Relaxed crystal structures

ZnSb (Pbca), relaxed in HSE06:
{"group": "Pbca", "cell": {"a": 6.213, "b": 7.788, "c": 8.167}, "sites": [["Zn", "8c", 0.0405, 0.1085, 0.129], ["Sb", "8c", 0.1417, 0.5816, 0.892]]}

Rb2Zn5Sb4 (Cmcm), relaxed in HSE06:
{"group": "Cmcm", "cell": {"a": 12.452, "b": 7.65, "c": 12.541}, "sites": [["Rb", "8e", 0.2782, 0, 0], ["Zn", "8g", 0.1414, 0.1035, 0.25], ["Zn", "8f", 0, 0.8407, 0.3904], ["Zn", "4c", 0, 0.4893, 0.25], ["Sb", "8g", 0.1583, 0.7365, 0.25], ["Sb", "8f", 0, 0.2204, 0.4005]]}

Rb4Zn9Sb14 (P23), relaxed in HSE06:
{"group": "P23", "cell": {"a": 11.8}, "sites": [["Rb", "1a", 0, 0, 0], ["Rb", "1b", 0.5, 0.5, 0.5], ["Rb", "6h", 0.2637, 0.5, 0], ["Zn", "6g", 0.2637, 0, 0.5], ["Sb", "4e", 0.1934, 0.1934, 0.1934], ["Zn", "4e", 0.3257, 0.3257, 0.3257], ["Zn", "4e", 0.6881, 0.6881, 0.6881], ["Zn", "4e", 0.8099, 0.8099, 0.8099], ["Sb", "12j", 0.9917, 0.3086, 0.1224], ["Sb", "12j", 0.5023, 0.6216, 0.8042]]}

Rb4Zn9Sb14 (C2/c), relaxed in HSE06:
{"group": "C2/c", "cell": {"a": 16.531, "b": 16.748, "c": 11.82, "beta": 90.5}, "sites": [["Rb", "4c", 0.25, 0.25, 0], ["Rb", "4e", 0, -0.0171, 0.25], ["Rb", "8f", 0.6205, 0.1143, -0.0165], ["Zn", "4e", 0, 0.5047, 0.25], ["Zn", "8f", 0.7476, 0.9343, 0.1822], ["Zn", "8f", 0.586, 0.9092, 0.8842], ["Zn", "8f", 0.6971, 0.6846, 0.3039], ["Zn", "8f", 0.9675, 0.8462, -0.0038], ["Sb", "8f", 0.8731, 0.8729, 0.5073], ["Sb", "8f", 0.5704, 0.7442, 0.1841], ["Sb", "8f", 0.9368, 0.749, 0.17], ["Sb", "8f", 0.7409, 0.9366, 0.8123], ["Sb", "8f", 0.5932, 0.9055, 0.1182], ["Sb", "8f", 0.8067, 0.8092, 0.3045], ["Sb", "8f", 0.8462, 0.9572, 0.0002]]}

Cs4Zn7Sn6Sb10 (R3c), relaxed in HSE06:
{"group": "R3c", "cell": {"a": 16.887, "c": 20.691}, "sites": [["Cs", "6a", 0, 0, 0], ["Cs", "18b", 0.7516, 0.7523, 0.2504], ["Zn", "6a", 0, 0, 0.1817], ["Zn", "18b", 0.2372, 0.1212, 0.9411], ["Zn", "18b", 0.7488, -0.0024, 0.2537], ["Sn", "18b", 0.742, 0.8713, 0.0649], ["Sn", "18b", 0.1501, 0.983, 0.8597], ["Sb", "6a", 0, 0, 0.811], ["Sb", "18b", 0.86, 0.024, 0.1455], ["Sb", "18b", 0.9332, 0.1791, 0.0606], ["Sb", "18b", 0.061, 0.8155, 0.9356]]}

K4Zn7Sn6Sb10 (R3c), relaxed in HSE06:
{"group": "R3c", "cell": {"a": 16.756, "c": 20.571}, "sites": [["K", "6a", 0, 0, 0], ["K", "18b", 0.7572, 0.7596, 0.2531], ["Zn", "6a", 0, 0, 0.1825], ["Zn", "18b", 0.2355, 0.1213, 0.9426], ["Zn", "18b", 0.7486, 0.9973, 0.2544], ["Sn", "18b", 0.7411, 0.8702, 0.0663], ["Sn", "18b", 0.1507, 0.9828, 0.8607], ["Sb", "6a", 0, 0, 0.812], ["Sb", "18b", 0.8595, 0.0241, 0.1469], ["Sb", "18b", 0.9322, 0.1786, 0.0619], ["Sb", "18b", 0.0631, 0.8162, 0.9364]]}

K4Zn7Sn6Sb10 (R3c), relaxed in HSEsol:
{"group": "R3c", "cell": {"a": 16.556, "c": 20.314}, "sites": [["K", "6a", 0, 0, 0], ["K", "18b", 0.7563, 0.7583, 0.2535], ["Zn", "6a", 0, 0, 0.1827], ["Zn", "18b", 0.2357, 0.121, 0.9426], ["Zn", "18b", 0.7484, 0.9975, 0.2542], ["Sn", "18b", 0.741, 0.8705, 0.0666], ["Sn", "18b", 0.1511, 0.9826, 0.8607], ["Sb", "6a", 0, 0, 0.8121], ["Sb", "18b", 0.8597, 0.0244, 0.1476], ["Sb", "18b", 0.9323, 0.1792, 0.0619], ["Sb", "18b", 0.0624, 0.8155, 0.9364]]}

Rb4Zn7Pb6Sb10 (R3c), relaxed in HSE06:
{"group": "R3c", "cell": {"a": 16.984, "c": 20.992}, "sites": [["Rb", "6a", 0, 0, 0], ["Rb", "18b", 0.7602, 0.7639, 0.2486], ["Zn", "6a", 0, 0, 0.1802], ["Zn", "18b", 0.2254, 0.1216, 0.9436], ["Zn", "18b", 0.7475, 0.9994, 0.2441], ["Pb", "18b", 0.7344, 0.8658, 0.0641], ["Pb", "18b", 0.1579, 0.9883, 0.8544], ["Sb", "6a", 0, 0, 0.807], ["Sb", "18b", 0.8612, 0.0251, 0.1425], ["Sb", "18b", 0.9288, 0.1765, 0.058], ["Sb", "18b", 0.0672, 0.8179, 0.9316]]}

Rb3Zn7TlSn6Sb10 (R3c), relaxed in HSE06:
{"group": "R3c", "cell": {"a": 16.77, "c": 20.619}, "sites": [["Tl", "6a", 0, 0, 0.9825], ["Rb", "18b", 0.7535, 0.755, 0.2519], ["Zn", "6a", 0, 0, 0.1796], ["Zn", "18b", 0.2344, 0.1207, 0.9433], ["Zn", "18b", 0.7487, 0.9975, 0.2539], ["Sn", "18b", 0.7407, 0.87, 0.0664], ["Sn", "18b", 0.1502, 0.9829, 0.8606], ["Sb", "6a", 0, 0, 0.8101], ["Sb", "18b", 0.8589, 0.0236, 0.1467], ["Sb", "18b", 0.9325, 0.1786, 0.0623], ["Sb", "18b", 0.0632, 0.8163, 0.9368]]}

K3Zn7TlSn6Sb10 (R3c), relaxed in HSE06:
{"group": "R3c", "cell": {"a": 16.728, "c": 20.594}, "sites": [["Tl", "6a", 0, 0, 0.9826], ["K", "18b", 0.7578, 0.7598, 0.2534], ["Zn", "6a", 0, 0, 0.1796], ["Zn", "18b", 0.2342, 0.1214, 0.9433], ["Zn", "18b", 0.7487, 0.9973, 0.2537], ["Sn", "18b", 0.7406, 0.8693, 0.0665], ["Sn", "18b", 0.1509, 0.9831, 0.8605], ["Sb", "6a", 0, 0, 0.8101], ["Sb", "18b", 0.8585, 0.0236, 0.1468], ["Sb", "18b", 0.9316, 0.1783, 0.0623], ["Sb", "18b", 0.0646, 0.8168, 0.9366]]}

K3Zn7InSn6Sb10 (R3c), relaxed in HSE06:
{"group": "R3c", "cell": {"a": 16.714, "c": 20.61}, "sites": [["In", "6a", 0, 0, 0.9736], ["K", "18b", 0.7581, 0.7602, 0.2536], ["Zn", "6a", 0, 0, 0.1781], ["Zn", "18b", 0.2333, 0.1211, 0.9438], ["Zn", "18b", 0.7487, 0.9974, 0.2534], ["Sn", "18b", 0.7401, 0.8689, 0.0666], ["Sn", "18b", 0.1511, 0.9832, 0.8605], ["Sb", "6a", 0, 0, 0.8094], ["Sb", "18b", 0.8582, 0.0234, 0.1467], ["Sb", "18b", 0.9315, 0.1783, 0.0625], ["Sb", "18b", 0.065, 0.8171, 0.9368]]}

K4Zn7Sn6Sb10 (R3m), relaxed in HSE06:
{"group": "R3m", "cell": {"a": 16.714, "c": 10.126}, "sites": [["K", "3a", 0, 0, 0.376], ["K", "9b", 0.1219, 0.8781, 0.8633], ["Zn", "3a", 0, 0, 0.0009], ["Sb", "3a", 0, 0, 0.7412], ["Sn", "9b", 0.9156, 0.0844, 0.0913], ["Sn", "9b", 0.9077, 0.0923, 0.6391], ["Sb", "9b", 0.8526, 0.1474, 0.8777], ["Sb", "18c", 0.2098, 0.246, 0.2409], ["Zn", "18c", 0.0062, 0.7585, 0.5047]]}

Sn (I-43m), relaxed in HSE06:
{"group": "I-43m", "cell": {"a": 12.096}, "sites": [["Sn", "2a", 0, 0, 0], ["Sn", "8c", 0.3647, 0.3647, 0.3647], ["Sn", "12d", 0.25, 0.5, 0], ["Sn", "24g", 0.4157, 0.4157, 0.1438]]}

Sn (Pm-3n), relaxed in HSE06:
{"group": "Pm-3n", "cell": {"a": 12.208}, "sites": [["Sn", "6c", 0.25, 0, 0.5], ["Sn", "16i", 0.1836, 0.1836, 0.1836], ["Sn", "24k", 0, 0.308, 0.117]]}

K4Zn7Sn6Sb10 (P-4), relaxed in HSE06:
{"group": "P-4", "cell": {"a": 11.864, "c": 11.847}, "sites": [["K", "2g", 0, 0.5, 0.2504], ["K", "1a", 0, 0, 0], ["K", "1b", 0, 0, 0.5], ["K", "4h", 0.7586, 0.5224, 0.7416], ["Zn", "1c", 0.5, 0.5, 0], ["Zn", "1d", 0.5, 0.5, 0.5], ["Zn", "4h", 0, 0.2451, 0.7482], ["Zn", "4h", 0.6791, 0.1737, 0.9271], ["Zn", "4h", 0.6791, 0.8151, 0.574], ["Sn", "4h", 0.3042, 0.8116, 0.5586], ["Sn", "4h", 0.3066, 0.1971, 0.9433], ["Sn", "4h", 0.8111, 0.1205, 0.7579], ["Sb", "4h", 0.5088, 0.3087, 0.8706], ["Sb", "4h", 0.4992, 0.309, 0.63], ["Sb", "4h", 0.6197, 0.003, 0.06], ["Sb", "4h", 0.6198, -0.0101, 0.4424], ["Sb", "4h", 0.8072, 0.8789, 0.7459]]}
